Relaxed point defects in SrLaInS3Se (Pnma)

Each is one defect in a periodic cell, named by the atoms that it adds and removes. Nearby atoms may have rearranged, and its site needn't be the most stable one. Unless it was free, the lattice is the bulk crystal's, which may come from another functional.

One S vacancy (In12La12S35Se12Sr12, charge +2), loosely relaxed in r2SCAN+rVV10:
83
Lattice="11.5768 0 0 0 12.2832 0 0 0 14.667" pbc="T T T"
Se 1.642 3.077 0.121
Se 1.632 7.163 0.136
Se 1.645 11.253 0.122
La 7.173 1.024 1.264
S 5.072 7.166 1.344
S 5.102 2.979 1.369
S 5.101 11.354 1.37
La 7.066 5.108 1.487
La 7.065 9.226 1.487
In 10.897 3.082 1.688
In 10.929 7.165 1.699
In 10.899 11.252 1.689
Sr 2.941 1.026 2.184
Sr 3.068 5.113 2.298
Sr 3.069 9.219 2.3
S 8.537 3.014 2.843
S 8.601 7.168 2.817
S 8.538 11.318 2.842
S 0.079 1.025 3.108
S 0.101 5.1 3.108
S 0.103 9.231 3.107
S 5.902 5.118 4.262
S 5.9 9.216 4.259
S 2.92 3.046 4.499
S 2.83 7.164 4.501
S 2.92 11.291 4.497
Sr 9.027 1.024 4.984
Sr 8.883 5.111 4.996
Sr 8.881 9.219 4.997
In 5.159 7.168 5.608
La 1.287 5.125 5.845
La 1.289 9.205 5.842
La 1.327 1.026 5.852
In 5.021 3.36 5.91
In 5.022 10.976 5.907
S 10.891 3.07 6.007
S 10.858 7.166 5.994
S 10.892 11.26 6.009
Se 7.424 3.024 7.094
Se 7.422 11.319 7.091
Se 7.413 7.168 7.23
Se 4.217 1.027 7.295
Se 4.074 5.209 7.537
Se 4.074 9.13 7.538
S 0.777 1.024 8.646
S 0.713 9.207 8.648
S 0.713 5.125 8.65
La 10.325 3.069 8.804
La 10.289 7.166 8.79
La 10.326 11.262 8.807
In 6.455 1.024 8.993
In 6.439 5.157 9.065
In 6.438 9.169 9.067
Sr 2.683 3.092 9.696
Sr 2.681 11.24 9.697
Sr 2.628 7.168 9.755
S 8.767 1.023 10.108
S 8.76 5.109 10.126
S 8.76 9.222 10.126
S 5.654 3.076 10.37
S 5.655 11.255 10.367
S 5.652 7.164 10.474
S 11.476 3.073 11.564
S 11.444 7.167 11.581
S 11.476 11.258 11.564
S 2.991 1.023 11.844
S 2.961 5.113 11.891
S 2.96 9.22 11.891
Sr 8.517 3.084 12.312
Sr 8.486 7.167 12.342
Sr 8.517 11.249 12.312
In 0.668 1.023 12.956
In 0.625 5.125 12.996
In 0.625 9.207 12.997
S 6.528 1.025 13.222
La 4.509 3.068 13.2
La 4.498 7.168 13.219
La 4.511 11.263 13.201
S 6.503 5.105 13.355
S 6.505 9.227 13.356
Se 9.936 1.028 14.521
Se 9.899 5.103 14.566
Se 9.901 9.237 14.566

One S vacancy (In12La12S35Se12Sr12, charge -2), relaxed in r2SCAN+rVV10:
83
Lattice="11.5768 0 0 0 12.2832 0 0 0 14.667" pbc="T T T"
Se 1.639 3.074 0.124
Se 1.62 7.164 0.129
Se 1.642 11.255 0.127
S 5.017 7.167 1.264
La 7.097 1.027 1.404
S 5.054 2.995 1.371
S 5.055 11.339 1.372
La 7.032 5.13 1.544
La 7.035 9.203 1.546
In 10.862 3.08 1.718
In 10.92 7.162 1.712
In 10.862 11.251 1.723
Sr 2.886 1.026 2.241
Sr 3.09 5.111 2.361
Sr 3.088 9.221 2.359
S 8.626 7.166 2.826
S 8.517 3.033 2.894
S 8.514 11.305 2.893
S 0.008 1.026 3.108
S 0.103 5.104 3.089
S 0.098 9.223 3.094
S 5.908 5.247 4.171
S 5.925 9.087 4.174
S 2.727 3.045 4.435
S 2.742 11.291 4.439
S 2.782 7.166 4.499
Sr 8.885 1.026 5.117
Sr 8.831 5.121 5.072
Sr 8.835 9.21 5.068
In 5.369 2.723 5.197
In 5.398 11.629 5.158
In 5.125 7.167 5.669
La 1.361 1.025 5.887
La 1.325 5.089 5.865
La 1.329 9.243 5.863
S 10.884 3.064 6.02
S 10.89 7.166 6.006
S 10.885 11.266 6.017
Se 7.503 7.163 7.221
Se 7.618 3.089 7.323
Se 7.614 11.248 7.32
Se 4.154 5.157 7.457
Se 4.157 9.161 7.459
Se 4.071 1.015 7.561
S 0.725 1.024 8.705
S 0.739 5.128 8.681
S 0.741 9.203 8.679
La 10.31 3.07 8.834
La 10.304 7.166 8.806
La 10.311 11.262 8.833
In 6.431 1.026 8.965
In 6.438 5.094 8.986
In 6.438 9.239 8.986
Sr 2.779 3.072 9.592
Sr 2.8 7.164 9.578
Sr 2.777 11.257 9.594
S 8.755 1.023 10.193
S 8.76 5.139 10.182
S 8.762 9.193 10.18
S 5.695 3.076 10.464
S 5.724 7.166 10.451
S 5.695 11.258 10.46
S 11.427 3.074 11.624
S 11.402 7.169 11.62
S 11.427 11.259 11.627
S 2.964 1.023 11.849
S 2.944 5.117 11.853
S 2.94 9.216 11.85
Sr 8.458 3.082 12.322
Sr 8.45 7.168 12.342
Sr 8.458 11.251 12.321
In 0.644 1.026 12.983
In 0.617 5.129 12.989
In 0.619 9.206 12.994
La 4.478 3.076 13.195
La 4.495 7.172 13.15
La 4.479 11.253 13.195
S 6.489 1.024 13.332
S 6.479 5.106 13.385
S 6.483 9.23 13.387
Se 9.87 1.032 14.554
Se 9.875 5.088 14.572
Se 9.875 9.25 14.577

One S vacancy (In12La12S35Se12Sr12, charge +1, atomic moments summing to 0.6 μB), relaxed in r2SCAN+rVV10:
83
Lattice="11.5768 0 0 0 12.2832 0 0 0 14.667" pbc="T T T"
Se 1.643 3.082 0.122
Se 1.631 7.166 0.136
Se 1.643 11.253 0.118
La 7.155 1.038 1.294
S 5.061 7.19 1.327
S 5.096 2.994 1.372
S 5.092 11.361 1.362
La 7.064 5.13 1.493
La 7.054 9.239 1.499
In 10.899 3.085 1.698
In 10.929 7.172 1.701
In 10.887 11.261 1.69
Sr 2.945 1.036 2.21
Sr 3.08 5.117 2.318
Sr 3.073 9.232 2.309
S 8.533 3.03 2.849
S 8.605 7.188 2.812
S 8.523 11.329 2.854
S 0.069 1.018 3.099
S 0.104 5.113 3.094
S 0.109 9.243 3.097
S 5.945 5.191 4.2
S 5.899 9.23 4.273
S 2.813 3.042 4.461
S 2.815 7.182 4.499
S 2.907 11.302 4.5
Sr 8.982 1.049 5.026
Sr 8.877 5.123 5.014
Sr 8.879 9.226 5.007
In 5.159 7.151 5.6
In 5.146 3.169 5.685
La 1.311 5.113 5.838
La 1.28 9.217 5.841
La 1.319 1.039 5.857
In 5.004 10.993 5.935
S 10.898 3.084 6.005
S 10.866 7.169 5.999
S 10.883 11.267 6.011
Se 7.43 11.331 7.094
Se 7.554 3.053 7.218
Se 7.428 7.2 7.235
Se 4.144 0.917 7.425
Se 4.153 5.088 7.444
Se 4.085 9.078 7.535
S 0.73 5.128 8.644
S 0.715 9.211 8.646
S 0.74 1.028 8.655
La 10.309 3.075 8.803
La 10.297 7.165 8.794
La 10.314 11.273 8.804
In 6.456 1.035 8.99
In 6.448 5.122 9.037
In 6.444 9.163 9.081
Sr 2.703 3.076 9.665
Sr 2.655 7.148 9.717
Sr 2.691 11.252 9.679
S 8.767 1.015 10.134
S 8.764 5.131 10.15
S 8.773 9.223 10.137
S 5.655 3.072 10.401
S 5.668 11.242 10.387
S 5.642 7.141 10.452
S 11.46 3.075 11.576
S 11.437 7.171 11.587
S 11.461 11.261 11.571
S 2.99 1.025 11.85
S 2.963 5.112 11.876
S 2.968 9.213 11.873
Sr 8.498 3.084 12.31
Sr 8.48 7.169 12.345
Sr 8.503 11.255 12.317
In 0.66 1.026 12.954
In 0.627 5.124 12.989
In 0.632 9.212 12.987
La 4.498 3.074 13.2
La 4.493 7.166 13.208
La 4.502 11.259 13.194
S 6.509 1.026 13.252
S 6.491 5.11 13.361
S 6.499 9.227 13.364
Se 9.923 1.034 14.524
Se 9.903 5.105 14.559
Se 9.903 9.248 14.559

One S vacancy (In12La12S35Se12Sr12, charge -1, atomic moments summing to 0.7 μB), relaxed in r2SCAN+rVV10:
83
Lattice="11.5768 0 0 0 12.2832 0 0 0 14.667" pbc="T T T"
Se 1.637 3.076 0.124
Se 1.627 7.164 0.133
Se 1.639 11.253 0.124
S 5.033 7.166 1.307
La 7.108 1.023 1.379
S 5.06 2.992 1.371
S 5.058 11.34 1.371
La 7.039 5.121 1.541
La 7.038 9.211 1.542
In 10.868 3.082 1.712
In 10.925 7.165 1.715
In 10.873 11.248 1.715
Sr 2.893 1.024 2.224
Sr 3.078 5.105 2.348
Sr 3.078 9.226 2.351
S 8.614 7.167 2.835
S 8.521 3.026 2.887
S 8.524 11.305 2.883
S 0.024 1.025 3.112
S 0.102 5.103 3.103
S 0.105 9.225 3.108
S 5.907 5.163 4.227
S 5.905 9.184 4.226
S 2.806 3.028 4.465
S 2.802 7.163 4.497
S 2.816 11.308 4.465
Sr 8.935 1.023 5.083
Sr 8.857 5.121 5.057
Sr 8.854 9.21 5.058
In 5.382 11.668 5.203
In 5.335 2.739 5.303
In 5.127 7.171 5.68
La 1.356 1.023 5.893
La 1.34 5.098 5.874
La 1.349 9.234 5.875
S 10.901 3.07 6.013
S 10.903 7.168 6.01
S 10.902 11.257 6.01
Se 7.488 7.164 7.211
Se 7.539 11.272 7.247
Se 7.55 3.062 7.252
Se 4.082 1.02 7.539
Se 4.151 5.146 7.458
Se 4.142 9.157 7.472
S 0.718 1.022 8.695
S 0.729 5.121 8.676
S 0.728 9.211 8.676
La 10.299 3.066 8.817
La 10.305 7.168 8.807
La 10.295 11.264 8.812
In 6.428 1.02 8.983
In 6.423 5.107 8.994
In 6.419 9.226 8.99
Sr 2.761 3.074 9.609
Sr 2.782 7.163 9.597
Sr 2.76 11.253 9.609
S 8.75 1.023 10.172
S 8.752 5.128 10.153
S 8.75 9.205 10.152
S 5.691 3.075 10.449
S 5.713 7.166 10.458
S 5.687 11.255 10.45
S 11.425 3.075 11.607
S 11.395 7.167 11.618
S 11.425 11.259 11.607
S 2.964 1.022 11.848
S 2.946 5.117 11.86
S 2.945 9.212 11.858
Sr 8.461 3.084 12.315
Sr 8.441 7.168 12.33
Sr 8.461 11.247 12.316
In 0.639 1.025 12.969
In 0.616 5.126 12.988
In 0.616 9.207 12.989
La 4.481 3.073 13.194
La 4.492 7.167 13.175
La 4.48 11.255 13.195
S 6.492 1.023 13.314
S 6.482 5.104 13.392
S 6.482 9.228 13.393
Se 9.879 1.03 14.553
Se 9.877 5.098 14.581
Se 9.878 9.243 14.583

One Se vacancy (In12La12S36Se11Sr12, charge +2), relaxed in r2SCAN+rVV10:
83
Lattice="11.5768 0 0 0 12.2832 0 0 0 14.667" pbc="T T T"
Se 1.657 3.076 0.139
Se 1.657 7.16 0.14
Se 1.655 11.246 0.138
S 5.076 3.072 1.345
S 5.088 7.163 1.305
S 5.076 11.252 1.344
La 7.102 5.118 1.42
La 7.101 9.207 1.422
La 7.072 1.021 1.468
In 10.911 3.097 1.656
In 10.98 7.161 1.712
In 10.91 11.229 1.658
Sr 3.075 1.021 2.315
Sr 3.084 5.116 2.327
Sr 3.082 9.208 2.327
S 8.592 3.073 2.812
S 8.642 7.162 2.771
S 8.59 11.253 2.812
S 0.083 1.022 3.034
S 0.128 5.096 3.114
S 0.126 9.228 3.113
S 5.941 5.214 4.178
S 5.94 9.109 4.178
S 5.84 1.021 4.295
S 2.812 7.161 4.539
S 2.854 3.027 4.605
S 2.852 11.304 4.606
Sr 8.802 1.02 4.997
Sr 8.884 5.147 4.965
Sr 8.882 9.178 4.965
In 5.241 3.236 5.486
In 5.241 11.088 5.485
La 1.105 1.025 5.69
In 5.103 7.16 5.705
La 1.266 5.115 5.871
La 1.27 9.21 5.867
S 10.772 3.087 6.022
S 10.847 7.164 6.013
S 10.776 11.238 6.021
Se 7.326 2.979 7.226
Se 7.415 7.164 7.198
Se 7.324 11.346 7.224
Se 4.119 5.052 7.441
Se 4.12 9.27 7.442
S 0.941 1.02 8.528
S 0.708 5.137 8.666
S 0.708 9.187 8.662
La 10.352 3.071 8.829
La 10.257 7.163 8.803
La 10.351 11.251 8.831
In 6.405 5.104 9.02
In 6.406 9.223 9.019
In 6.625 1.023 9.153
Sr 2.694 7.164 9.684
Sr 2.607 3.14 9.793
Sr 2.606 11.185 9.794
S 8.736 5.072 10.118
S 8.737 9.252 10.119
S 8.882 1.02 10.222
S 5.569 11.321 10.348
S 5.572 3.008 10.353
S 5.661 7.163 10.403
S 11.502 3.065 11.565
S 11.456 7.161 11.564
S 11.503 11.26 11.568
S 2.966 1.021 11.88
S 2.978 5.137 11.89
S 2.98 9.187 11.888
Sr 8.501 7.163 12.315
Sr 8.562 3.078 12.399
Sr 8.562 11.247 12.398
In 0.662 1.02 13.03
In 0.647 5.13 12.997
In 0.648 9.191 12.995
La 4.509 3.062 13.216
La 4.529 7.162 13.192
La 4.508 11.262 13.213
S 6.523 1.02 13.329
S 6.52 5.095 13.294
S 6.519 9.23 13.295
Se 9.918 1.023 14.531
Se 9.928 5.117 14.536
Se 9.929 9.215 14.535

One Se vacancy (In12La12S36Se11Sr12, charge -2), relaxed in r2SCAN+rVV10:
83
Lattice="11.5768 0 0 0 12.2832 0 0 0 14.667" pbc="T T T"
Se 1.655 3.055 0.124
Se 1.655 7.162 0.142
Se 1.651 11.259 0.118
S 5.066 3.032 1.322
S 5.056 7.153 1.324
S 5.075 11.216 1.319
La 7.066 0.993 1.51
La 7.038 5.088 1.539
La 7.088 9.184 1.465
In 10.932 3.075 1.673
In 10.948 7.158 1.69
In 10.915 11.239 1.659
Sr 3.098 1.015 2.317
Sr 3.09 5.104 2.341
Sr 3.076 9.209 2.313
S 8.615 3.037 2.82
S 8.617 7.14 2.795
S 8.608 11.237 2.817
S 0.116 0.994 3.019
S 0.117 5.128 3.073
S 0.136 9.215 3.09
S 5.942 9.034 4.186
S 5.919 0.885 4.278
S 5.884 4.938 4.255
S 2.656 3.087 4.389
S 2.82 7.191 4.496
S 2.873 11.275 4.525
Sr 8.856 5.104 5.019
Sr 8.938 9.186 4.981
Sr 8.798 1.025 5.088
In 5.32 11.057 5.515
In 5.186 6.956 5.554
La 1.254 1.056 5.716
La 1.305 5.114 5.851
La 1.332 9.234 5.883
S 10.86 3.055 5.994
S 10.877 7.168 6.003
S 10.897 11.271 5.978
In 4.918 2.777 6.103
Se 7.594 11.075 7.122
Se 7.409 7.233 7.214
Se 7.65 3.325 7.256
Se 4.009 5.484 7.528
Se 4.11 9.562 7.451
S 0.947 1.038 8.55
S 0.705 5.12 8.664
S 0.719 9.211 8.667
In 6.133 1.056 8.821
La 10.287 3.065 8.809
La 10.272 7.164 8.791
La 10.303 11.297 8.785
In 6.455 5.157 9.003
In 6.43 9.241 9.026
Sr 2.761 3.152 9.662
Sr 2.651 7.2 9.723
Sr 2.712 11.238 9.744
S 8.706 1.011 10.036
S 8.797 9.219 10.141
S 8.797 5.156 10.192
S 5.656 7.2 10.428
S 5.639 3.255 10.506
S 5.658 11.118 10.558
S 11.453 3.056 11.566
S 11.441 7.175 11.582
S 11.453 11.274 11.563
S 2.992 1.047 11.852
S 2.939 5.145 11.892
S 2.949 9.205 11.908
Sr 8.449 3.052 12.263
Sr 8.495 7.174 12.337
Sr 8.445 11.29 12.251
In 0.649 1.028 12.976
In 0.616 5.112 12.981
In 0.628 9.216 12.983
La 4.524 3.091 13.177
La 4.536 7.167 13.199
La 4.534 11.256 13.177
S 6.51 1.032 13.365
S 6.533 5.141 13.401
S 6.541 9.191 13.377
Se 9.903 1.013 14.502
Se 9.924 5.089 14.524
Se 9.924 9.215 14.525

One Se vacancy (In12La12S36Se11Sr12, charge +1, atomic moments summing to 0.5 μB), loosely relaxed in r2SCAN+rVV10:
83
Lattice="11.5768 0 0 0 12.2832 0 0 0 14.667" pbc="T T T"
Se 1.654 3.075 0.127
Se 1.647 7.157 0.133
Se 1.656 11.246 0.131
S 5.079 3.098 1.316
S 5.079 7.168 1.306
S 5.07 11.271 1.329
La 7.097 5.134 1.421
La 7.066 1.033 1.464
La 7.065 9.223 1.467
In 10.91 3.1 1.652
In 10.954 7.169 1.71
In 10.919 11.229 1.66
Sr 3.087 1.024 2.3
Sr 3.081 5.119 2.316
Sr 3.089 9.214 2.333
S 8.587 3.084 2.79
S 8.609 7.178 2.776
S 8.595 11.267 2.799
S 0.091 1.034 3.016
S 0.13 5.104 3.089
S 0.125 9.212 3.086
S 5.87 1.083 4.24
S 5.945 5.273 4.162
S 5.898 9.238 4.246
S 2.805 7.153 4.519
S 2.739 11.271 4.498
S 2.841 3.033 4.563
Sr 8.81 1.019 4.995
Sr 8.879 5.147 4.962
Sr 8.841 9.198 5
In 5.253 3.255 5.431
La 1.134 1.008 5.696
In 5.109 7.232 5.675
In 5.101 11.253 5.682
La 1.274 5.111 5.86
La 1.265 9.205 5.85
S 10.79 3.089 6.017
S 10.847 7.156 6.011
S 10.798 11.236 6.002
Se 7.339 2.954 7.215
Se 7.418 7.123 7.199
Se 7.493 11.291 7.289
Se 4.134 4.981 7.426
Se 4.077 9.115 7.523
S 0.93 1.019 8.539
S 0.703 5.136 8.66
S 0.692 9.179 8.659
La 10.353 3.059 8.829
La 10.25 7.162 8.806
La 10.339 11.249 8.816
In 6.401 5.083 9.029
In 6.425 9.203 9.021
In 6.684 0.982 9.132
Sr 2.695 7.154 9.694
Sr 2.625 3.133 9.774
Sr 2.618 11.175 9.765
S 8.744 5.06 10.121
S 8.753 9.235 10.156
S 8.925 1.026 10.265
S 5.578 11.304 10.348
S 5.592 2.975 10.353
S 5.672 7.14 10.433
S 11.499 3.074 11.575
S 11.449 7.159 11.576
S 11.492 11.25 11.575
S 2.976 1.011 11.876
S 2.996 5.127 11.894
S 2.986 9.192 11.898
Sr 8.496 7.159 12.321
Sr 8.551 3.08 12.398
Sr 8.552 11.24 12.408
In 0.661 1.012 13.016
In 0.658 5.134 12.993
In 0.643 9.193 12.996
La 4.519 3.051 13.203
La 4.529 7.164 13.198
La 4.519 11.263 13.217
S 6.526 1.019 13.328
S 6.515 5.098 13.303
S 6.518 9.221 13.327
Se 9.922 1.027 14.516
Se 9.931 5.127 14.531
Se 9.924 9.213 14.536

One Se vacancy (In12La12S36Se11Sr12, charge -1, atomic moments summing to 0.7 μB), loosely relaxed in r2SCAN+rVV10:
83
Lattice="11.5768 0 0 0 12.2832 0 0 0 14.667" pbc="T T T"
Se 1.667 3.059 0.132
Se 1.662 7.157 0.141
Se 1.66 11.254 0.119
S 5.068 3.033 1.324
S 5.064 7.143 1.325
S 5.066 11.22 1.321
La 7.071 0.991 1.493
La 7.053 5.087 1.529
La 7.09 9.19 1.451
In 10.932 3.072 1.66
In 10.96 7.152 1.694
In 10.919 11.228 1.653
Sr 3.098 1.017 2.336
Sr 3.072 9.195 2.317
Sr 3.105 5.081 2.375
S 8.623 3.034 2.813
S 8.626 7.149 2.787
S 8.614 11.236 2.817
S 0.111 0.996 3.027
S 0.136 5.106 3.085
S 0.131 9.21 3.099
S 5.929 9.033 4.177
S 5.911 0.898 4.275
S 5.891 4.921 4.277
S 2.78 3.047 4.53
S 2.837 7.172 4.523
S 2.87 11.267 4.531
Sr 8.883 5.116 4.994
Sr 8.903 9.184 4.994
Sr 8.81 1.022 5.061
In 5.296 11.047 5.507
In 5.189 6.955 5.573
La 1.222 1.029 5.721
La 1.308 5.099 5.865
La 1.32 9.218 5.882
In 5.09 2.812 6.021
S 10.866 3.055 5.977
S 10.873 7.161 6.003
S 10.867 11.248 5.98
Se 7.527 11.169 7.125
Se 7.69 3.373 7.241
Se 7.382 7.259 7.216
Se 4.051 5.335 7.525
Se 4.083 9.526 7.453
S 0.928 1.031 8.556
S 0.705 5.132 8.671
S 0.7 9.207 8.671
In 6.192 1.118 8.814
La 10.296 3.069 8.799
La 10.257 7.165 8.792
La 10.287 11.297 8.787
In 6.447 5.163 9.025
In 6.395 9.27 9.019
Sr 2.712 3.149 9.705
Sr 2.68 7.19 9.689
Sr 2.675 11.222 9.749
S 8.663 1.031 10.026
S 8.757 9.233 10.126
S 8.78 5.147 10.193
S 5.661 7.214 10.429
S 5.639 3.196 10.479
S 5.644 11.24 10.474
S 11.466 3.062 11.565
S 11.452 7.175 11.575
S 11.459 11.274 11.556
S 2.968 1.045 11.858
S 2.935 5.144 11.886
S 2.949 9.203 11.894
Sr 8.467 3.058 12.284
Sr 8.499 7.18 12.335
Sr 8.456 11.297 12.261
In 0.641 1.028 12.993
In 0.615 5.12 12.994
In 0.625 9.213 12.99
La 4.514 3.088 13.186
La 4.522 7.166 13.197
La 4.518 11.265 13.176
S 6.521 9.213 13.34
S 6.505 1.034 13.355
S 6.526 5.133 13.386
Se 9.898 1.01 14.51
Se 9.917 5.099 14.542
Se 9.909 9.214 14.528

One Sr vacancy (In12La12S36Se12Sr11, charge -2), relaxed in r2SCAN+rVV10:
83
Lattice="11.5768 0 0 0 12.2832 0 0 0 14.667" pbc="T T T"
Se 1.584 3.138 0.058
Se 1.657 7.164 0.138
Se 1.591 11.191 0.059
S 5.061 3.142 1.313
S 5.051 7.177 1.335
S 5.059 11.196 1.313
La 7.059 5.125 1.444
La 7.063 9.22 1.448
La 6.889 1.029 1.554
In 10.937 3.049 1.69
In 10.936 7.169 1.681
In 10.935 11.282 1.682
Sr 3.069 5.045 2.327
Sr 3.057 9.297 2.327
S 8.585 3.083 2.783
S 8.612 7.169 2.82
S 8.587 11.26 2.782
S 0.031 1.022 3.103
S 0.108 5.116 3.093
S 0.103 9.221 3.097
S 5.936 5.138 4.262
S 5.937 9.204 4.264
S 6.024 1.035 4.359
S 2.824 7.168 4.505
S 2.853 3.124 4.563
S 2.853 11.219 4.564
Sr 8.964 1.027 4.944
Sr 8.885 5.116 4.992
Sr 8.884 9.223 4.988
In 5.149 3.083 5.644
In 5.152 11.268 5.631
La 1.353 1.029 5.701
In 5.145 7.172 5.651
La 1.303 5.121 5.865
La 1.309 9.217 5.864
S 10.875 3.09 5.993
S 10.856 7.172 6.017
S 10.876 11.245 5.997
Se 7.463 3.103 7.228
Se 7.465 7.173 7.221
Se 7.456 11.244 7.229
Se 4.157 1.026 7.498
Se 4.14 5.142 7.492
Se 4.142 9.189 7.494
S 0.74 1.026 8.566
S 0.728 5.129 8.666
S 0.729 9.213 8.664
La 10.304 3.069 8.785
La 10.298 7.172 8.819
La 10.303 11.27 8.789
In 6.434 1.027 9.026
In 6.442 5.117 9.029
In 6.441 9.221 9.03
Sr 2.711 3.065 9.645
Sr 2.711 11.274 9.65
Sr 2.728 7.17 9.66
S 8.761 1.028 10.145
S 8.77 5.119 10.159
S 8.771 9.221 10.158
S 5.673 3.074 10.449
S 5.69 7.167 10.438
S 5.672 11.266 10.446
S 11.443 3.062 11.526
S 11.443 11.279 11.526
S 11.474 7.173 11.605
S 2.949 1.029 11.845
S 2.978 5.116 11.833
S 2.976 9.219 11.834
Sr 8.494 3.069 12.352
Sr 8.491 7.172 12.35
Sr 8.493 11.268 12.351
In 0.619 1.03 12.984
In 0.644 5.085 13
In 0.642 9.256 13
La 4.483 3.06 13.233
La 4.486 7.168 13.201
La 4.478 11.277 13.23
S 6.49 5.126 13.307
S 6.487 9.215 13.314
S 6.488 1.024 13.364
Se 9.891 1.028 14.513
Se 9.866 5.149 14.533
Se 9.866 9.196 14.532

One La vacancy (In12La11S36Se12Sr12, charge -3), relaxed in r2SCAN+rVV10:
83
Lattice="11.5768 0 0 0 12.2832 0 0 0 14.667" pbc="T T T"
Se 1.661 3.071 0.104
Se 1.672 7.161 0.108
Se 1.662 11.252 0.105
S 5.06 3.068 1.325
S 5.052 7.166 1.311
S 5.058 11.266 1.329
La 7.06 1.025 1.5
La 7.067 5.118 1.49
La 7.067 9.215 1.49
In 10.939 3.04 1.676
In 10.942 7.164 1.674
In 10.937 11.284 1.675
Sr 3.101 5.102 2.392
Sr 3.101 9.228 2.39
Sr 3.046 1.026 2.552
S 8.604 3.085 2.789
S 8.623 7.167 2.799
S 8.603 11.248 2.79
S 0.078 1.019 3.038
S 0.134 5.113 3.044
S 0.134 9.214 3.047
S 5.928 5.142 4.244
S 5.93 9.19 4.241
S 6.013 1.025 4.27
S 2.865 3.096 4.545
S 2.786 7.167 4.548
S 2.866 11.235 4.543
Sr 9.113 1.025 4.963
Sr 8.858 5.127 5.038
Sr 8.861 9.203 5.038
In 5.119 3.05 5.645
In 5.112 7.168 5.646
In 5.123 11.284 5.639
La 1.264 4.994 5.863
La 1.265 9.339 5.867
S 10.778 3.169 6.012
S 10.886 7.165 5.981
S 10.778 11.164 6.01
Se 7.409 3.129 7.204
Se 7.45 7.166 7.213
Se 7.409 11.206 7.202
Se 4.203 1.02 7.518
Se 4.129 5.154 7.491
Se 4.13 9.167 7.494
S 0.693 1.024 8.709
La 10.341 3.034 8.75
S 0.733 5.13 8.688
S 0.736 9.2 8.691
La 10.343 11.294 8.749
La 10.305 7.166 8.766
In 6.385 1.023 9
In 6.441 5.097 9.008
In 6.441 9.235 9.006
Sr 2.699 3.029 9.583
Sr 2.732 7.165 9.625
Sr 2.697 11.302 9.582
S 8.7 1.022 10.106
S 8.776 5.117 10.137
S 8.775 9.214 10.138
S 5.701 7.166 10.435
S 5.669 3.091 10.474
S 5.668 11.24 10.473
S 11.44 3.086 11.584
S 11.45 7.168 11.579
S 11.438 11.245 11.585
S 2.963 1.021 11.839
S 2.966 5.111 11.825
S 2.965 9.22 11.822
Sr 8.467 3.067 12.3
Sr 8.489 7.165 12.318
Sr 8.465 11.266 12.302
In 0.627 1.023 12.958
In 0.641 5.111 12.979
In 0.642 9.22 12.98
La 4.478 3.067 13.193
La 4.492 7.168 13.166
La 4.48 11.261 13.195
S 6.479 1.025 13.355
S 6.497 5.122 13.355
S 6.499 9.208 13.355
Se 9.859 1.027 14.455
Se 9.899 5.125 14.528
Se 9.896 9.213 14.525

One La vacancy (In12La11S36Se12Sr12, charge -2, atomic moments summing to 0.6 μB), relaxed in r2SCAN+rVV10:
83
Lattice="11.5768 0 0 0 12.2832 0 0 0 14.667" pbc="T T T"
Se 1.658 3.075 0.091
Se 1.67 7.162 0.104
Se 1.658 11.248 0.09
S 5.056 3.066 1.331
S 5.054 7.166 1.318
S 5.053 11.268 1.331
La 7.055 1.024 1.5
La 7.064 5.119 1.482
La 7.061 9.218 1.482
In 10.936 3.037 1.671
In 10.954 7.163 1.677
In 10.935 11.284 1.67
Sr 3.098 5.103 2.391
Sr 3.096 9.226 2.387
Sr 3.04 1.025 2.55
S 8.602 3.086 2.786
S 8.626 7.169 2.784
S 8.601 11.247 2.787
S 0.075 1.018 3.034
S 0.128 5.106 3.053
S 0.126 9.218 3.059
S 5.938 5.146 4.243
S 5.94 9.186 4.24
S 6.002 1.025 4.274
S 2.847 3.096 4.546
S 2.85 11.233 4.543
S 2.789 7.166 4.551
Sr 9.101 1.024 4.949
Sr 8.876 5.126 5.02
Sr 8.873 9.207 5.024
In 5.109 3.066 5.615
In 5.117 7.167 5.645
In 5.112 11.271 5.612
La 1.271 5.002 5.865
La 1.275 9.329 5.868
S 10.889 7.166 5.987
S 10.788 3.135 6.051
S 10.79 11.196 6.051
Se 7.382 3.108 7.208
Se 7.457 7.167 7.207
Se 7.392 11.237 7.204
Se 4.164 1.018 7.508
Se 4.127 5.156 7.487
Se 4.133 9.171 7.487
S 0.722 1.022 8.749
S 0.724 5.114 8.692
S 0.732 9.215 8.693
La 10.275 3.082 8.757
La 10.307 7.168 8.771
La 10.278 11.242 8.759
In 6.379 1.025 9.02
In 6.432 5.108 9.003
In 6.432 9.224 9.001
Sr 2.744 3.068 9.597
Sr 2.728 7.164 9.623
Sr 2.746 11.262 9.595
S 8.722 1.022 10.108
S 8.763 5.13 10.144
S 8.759 9.201 10.146
S 5.698 7.165 10.437
S 5.687 3.087 10.478
S 5.689 11.243 10.477
S 11.454 3.053 11.546
S 11.452 11.281 11.546
S 11.455 7.168 11.575
S 2.964 1.02 11.826
S 2.97 5.117 11.828
S 2.97 9.212 11.826
Sr 8.469 3.065 12.311
Sr 8.491 7.165 12.334
Sr 8.466 11.269 12.314
In 0.64 1.025 12.981
In 0.65 5.108 12.967
In 0.651 9.224 12.969
La 4.477 3.065 13.202
La 4.499 7.167 13.179
La 4.481 11.263 13.202
S 6.5 9.212 13.35
S 6.479 1.025 13.355
S 6.498 5.116 13.351
Se 9.863 1.028 14.448
Se 9.916 5.112 14.514
Se 9.912 9.229 14.511
